Relaxed structures from a DFT study of the aqueous equilibrium [Ga(C5H7O2)(H2O)4]²⁺ ⇌ [Ga(C5H7O2)(OH)(H2O)3]⁺ + H⁺; ligand, in any protonation state: acetylacetonate

They can include metastable forms and fragments. Learned potentials proposed many of the starting structures.

A dissolved species (5 C, 1 Ga, 15 H and 6 O atoms, charge +2, singlet), relaxed in B3LYP-D4 in a continuum of water:
27
pbc="F F F"
Ga -0.044 0.143 1.224
C -0.097 2.296 -2.405
C -0.061 1.12 -1.479
O -0.09 1.412 -0.222
C -0.006 -0.187 -1.989
C 0.011 -1.361 -1.222
C 0.065 -2.702 -1.884
O -0.017 -1.392 0.071
H -1.022 2.868 -2.222
H -0.053 1.996 -3.459
H 0.747 2.965 -2.173
H 0.017 -0.299 -3.071
H 0.966 -3.236 -1.541
H 0.076 -2.625 -2.978
H -0.805 -3.299 -1.563
O -2.075 0.115 1.354
O 1.994 0.135 1.354
O -0.002 -1.032 2.875
O -0.097 1.704 2.497
H -2.502 -0.709 1.06
H -2.468 0.341 2.215
H 2.445 -0.199 0.559
H 2.409 0.99 1.567
H 0.811 -1.553 2.997
H -0.746 -1.654 2.962
H 0.173 2.564 2.13
H 0.37 1.599 3.345

A dissolved species (5 C, 1 Ga, 15 H and 6 O atoms, charge +2, singlet), relaxed in B3LYP-D4 in a continuum of water:
27
pbc="F F F"
Ga 1.127 0.248 -0.431
C -1.696 1.244 2.537
C -1.115 0.564 1.337
O 0.091 0.922 1.038
C -1.862 -0.384 0.622
C -1.424 -1.075 -0.519
C -2.319 -2.063 -1.199
O -0.262 -0.926 -1.061
H -2.718 0.91 2.75
H -1.688 2.334 2.371
H -1.052 1.046 3.41
H -2.867 -0.599 0.98
H -2.471 -1.749 -2.245
H -1.817 -3.044 -1.226
H -3.29 -2.158 -0.698
O 2.707 1.409 0.075
O 0.51 1.755 -1.651
O 1.994 -1.167 0.759
O 2.256 -0.387 -1.974
H 3.121 1.203 0.932
H 2.548 2.37 0.067
H 1.164 2.125 -2.269
H 0.093 2.511 -1.201
H 1.434 -1.472 1.495
H 2.307 -1.969 0.303
H 3.22 -0.398 -1.843
H 2.011 -1.247 -2.359

A dissolved species (5 C, 1 Ga, 15 H and 6 O atoms, charge +2, singlet), relaxed in B3LYP-D4 in a continuum of water:
27
pbc="F F F"
Ga 0.799 -0.382 -0.743
C -3.322 0.317 -0.235
C -1.863 0.276 0.096
O -1.108 -0.217 -0.832
C -1.398 0.748 1.331
C -0.058 0.751 1.752
C 0.312 1.273 3.106
O 0.93 0.321 1.043
H -3.467 0.915 -1.15
H -3.669 -0.705 -0.459
H -3.921 0.74 0.581
H -2.139 1.14 2.025
H -0.562 1.62 3.67
H 0.827 0.479 3.669
H 1.029 2.102 2.987
O 0.817 -1.109 -2.636
O 1.041 1.468 -1.561
O 0.64 -2.299 -0.067
O 2.809 -0.551 -0.705
H -0.186 -2.759 -0.298
H 0.393 1.714 -2.245
H 0.968 -2.065 -2.734
H 3.214 -1.211 -1.295
H 1.92 1.678 -1.923
H 1.368 -2.909 -0.282
H 1.412 -0.666 -3.267
H 3.215 -0.668 0.172

A dissolved species with 12 outer waters (5 C, 1 Ga, 39 H and 18 O atoms, charge +2, singlet), relaxed in B3LYP-D4 in a continuum of water:
63
pbc="F F F"
Ga -0.502 0.024 -0.685
C -3.953 -0.065 1.789
C -3.095 -0.297 0.581
O -1.871 0.074 0.7
C -3.643 -0.886 -0.572
C -2.944 -1.18 -1.751
C -3.639 -1.851 -2.896
O -1.695 -0.916 -1.944
H -4.986 -0.402 1.639
H -3.944 1.009 2.033
H -3.511 -0.593 2.649
H -4.698 -1.155 -0.54
H -3.562 -1.21 -3.79
H -3.118 -2.794 -3.131
H -4.694 -2.058 -2.68
O 0.741 1.031 0.521
O -1.228 1.79 -1.362
O 0.114 -1.74 0.003
O 0.925 0.044 -2.126
H 1.553 0.553 0.855
H 1.039 1.937 0.184
H -0.631 2.228 -2.02
H -1.35 2.463 -0.627
H 0.406 -1.815 0.96
H 0.752 -2.261 -0.565
H 1.839 -0.167 -1.769
H 0.755 -0.636 -2.831
O 3.909 4.273 0.346
H 4.603 3.654 0.067
H 4.024 4.347 1.307
O 0.782 2.716 -2.936
H 1.06 1.778 -2.968
H 0.77 3.038 -3.85
O 0.144 -2.004 -3.672
H -0.732 -1.804 -3.274
H 0.021 -1.992 -4.633
O -1.277 3.648 0.556
H -0.331 3.823 0.36
H -1.246 3.167 1.408
O -0.86 -0.525 4.037
H -0.805 0.396 3.684
H -0.618 -0.454 4.973
O 3.271 -0.73 -1.173
H 4.104 -0.354 -1.493
H 3.258 -0.6 -0.194
O 1.182 -4.485 3.434
H 0.99 -5.144 2.747
H 2.081 -4.699 3.729
O 0.917 -1.913 2.511
H 1.018 -2.834 2.851
H 0.285 -1.444 3.116
O 1.782 -3.06 -1.607
H 1.304 -2.87 -2.44
H 2.484 -2.377 -1.567
O 2.807 -0.336 1.483
H 3.38 0.106 2.127
H 2.244 -0.981 1.988
O -0.59 1.951 2.811
H 0.051 2.483 3.307
H -0.082 1.581 2.054
O 1.385 3.423 -0.319
H 2.297 3.73 -0.097
H 1.329 3.365 -1.297

A dissolved species (5 C, 1 Ga, 14 H and 6 O atoms, charge +1, singlet), relaxed in B3LYP-D4 in a continuum of water:
26
pbc="F F F"
Ga -0.01 -0.387 -1.356
C 2.454 -1.041 2.062
C 1.329 -0.492 1.236
O 1.318 -0.86 0.004
C 0.377 0.364 1.815
C -0.711 0.936 1.14
C -1.658 1.846 1.862
O -0.983 0.744 -0.106
H 2.419 -0.687 3.1
H 3.414 -0.751 1.604
H 2.407 -2.142 2.045
H 0.494 0.605 2.87
H -2.678 1.434 1.792
H -1.386 1.978 2.916
H -1.671 2.826 1.358
O 0.704 -1.387 -2.749
O -1.252 -1.956 -0.706
O -1.498 0.233 -2.682
O 1.08 1.327 -1.873
H 1.485 -1.878 -2.455
H -1.438 -2.619 -1.392
H -2.117 -1.682 -0.356
H -1.714 -0.423 -3.366
H -2.341 0.481 -2.267
H 1.34 1.36 -2.809
H 0.634 2.171 -1.688

A dissolved species (5 C, 1 Ga, 12 H and 5 O atoms, charge +1, singlet), relaxed in B3LYP-D4 in a continuum of water:
23
pbc="F F F"
Ga -0.92 1.168 -0.171
C 1.848 -1.38 -2.037
C 1.088 -0.747 -0.915
O 0.229 0.154 -1.286
C 1.315 -1.127 0.41
C 0.663 -0.574 1.527
C 0.981 -1.055 2.909
O -0.223 0.356 1.453
H 2.552 -2.142 -1.681
H 2.397 -0.597 -2.586
H 1.136 -1.832 -2.747
H 2.056 -1.903 0.591
H 0.063 -1.461 3.366
H 1.298 -0.199 3.526
H 1.763 -1.824 2.91
O -2.645 0.269 0.247
O -1.878 1.615 -1.967
O -0.692 2.896 0.366
H -3.467 0.618 -0.142
H -2.821 0.094 1.189
H -2.456 2.397 -1.947
H -1.275 1.746 -2.72
H -1.013 3.526 -0.295

A dissolved species (5 C, 1 Ga, 14 H and 6 O atoms, charge +1, singlet), relaxed in B3LYP-D4 in a continuum of water:
26
pbc="F F F"
Ga 1.286 0.5 -0.09
C -1.499 -1.144 -2.862
C -0.954 -0.66 -1.551
O 0.25 -0.211 -1.586
C -1.746 -0.716 -0.391
C -1.339 -0.299 0.883
C -2.271 -0.411 2.052
O -0.179 0.196 1.156
H -1.462 -0.32 -3.594
H -2.528 -1.512 -2.774
H -0.85 -1.948 -3.247
H -2.753 -1.117 -0.49
H -3.243 -0.834 1.77
H -2.416 0.588 2.495
H -1.804 -1.043 2.826
O 0.47 2.409 -0.379
O 1.946 -1.432 0.403
O 2.764 0.839 -1.161
O 2.226 1.249 1.636
H 1.127 3.089 -0.603
H -0.038 2.762 0.372
H 2.907 -1.553 0.321
H 1.712 -1.736 1.297
H 3.459 1.319 -0.69
H 3.157 0.989 1.744
H 1.779 0.996 2.462

A dissolved species (5 C, 1 Ga, 14 H and 6 O atoms, charge +1, singlet), relaxed in B3LYP-D4 in a continuum of water:
26
pbc="F F F"
Ga 0.957 -0.188 -0.98
C -0.581 1.754 2.475
C -0.509 0.77 1.347
O 0.533 0.88 0.593
C -1.523 -0.181 1.168
C -1.55 -1.153 0.153
C -2.686 -2.128 0.072
O -0.645 -1.283 -0.75
H -0.568 2.777 2.063
H -1.479 1.617 3.09
H 0.318 1.648 3.105
H -2.351 -0.169 1.874
H -2.285 -3.154 0.13
H -3.423 -1.976 0.87
H -3.177 -2.029 -0.91
O 2.047 -1.42 0.317
O -0.14 1.232 -2.075
O 1.476 -1.12 -2.499
O 2.632 1.083 -1.054
H 2.806 -1.864 -0.099
H 2.394 -0.979 1.111
H 0.124 1.297 -3.009
H -0.111 2.138 -1.723
H 2.338 -0.835 -2.831
H 2.86 1.406 -1.943
H 2.543 1.876 -0.497

A dissolved species with 12 outer waters (5 C, 1 Ga, 38 H and 18 O atoms, charge +1, singlet), relaxed in B3LYP-D4 in a continuum of water:
62
pbc="F F F"
Ga -0.099 -0.978 0.38
C 1.833 -0.484 4.162
C 0.764 -0.361 3.117
O 1.055 -0.853 1.97
C -0.455 0.27 3.424
C -1.497 0.497 2.517
C -2.726 1.238 2.949
O -1.481 0.121 1.282
H 1.528 -0.057 5.125
H 2.742 0.026 3.804
H 2.09 -1.548 4.293
H -0.587 0.64 4.439
H -3.618 0.636 2.714
H -2.709 1.477 4.019
H -2.806 2.172 2.37
O 1.136 -2.084 -0.552
O -1.086 -2.6 1.227
O -1.434 -1.038 -1.187
O 0.657 0.745 -0.38
H 2.068 -1.829 -0.373
H -0.637 -3.445 0.958
H -2.016 -2.656 0.897
H -1.019 -1.427 -1.994
H -2.244 -1.57 -0.97
H 0.879 0.687 -1.359
H 0.066 1.554 -0.291
O -5.212 -0.417 0.486
H -4.647 0.312 0.135
H -6.011 -0.408 -0.061
O 0.547 -4.527 0.29
H 0.205 -5.059 -0.444
H 0.89 -3.684 -0.127
O 0.341 -1.933 -3.036
H 0.78 -2.123 -2.15
H 0.389 -2.743 -3.563
O -0.83 2.939 -0.392
H -1.742 2.595 -0.479
H -0.548 3.177 -1.304
O 3.17 1.258 0.712
H 2.256 1.162 0.36
H 3.581 1.93 0.146
O -3.236 1.338 -0.42
H -2.627 0.848 0.186
H -3.069 0.938 -1.287
O 3.886 1.219 -2.636
H 3.642 2.123 -2.318
H 4.147 0.74 -1.834
O 1.233 0.651 -2.962
H 2.221 0.717 -2.951
H 0.995 -0.269 -3.216
O 0.388 3.247 -2.85
H 0.073 3.666 -3.665
H 0.56 2.302 -3.073
O 3.794 -1.344 0.018
H 3.684 -0.39 0.25
H 4.379 -1.354 -0.754
O 2.971 3.727 -1.932
H 2.036 3.652 -2.236
H 2.912 3.916 -0.983
O -3.469 -2.412 -0.09
H -4.179 -1.753 0.134
H -3.913 -3.172 -0.494
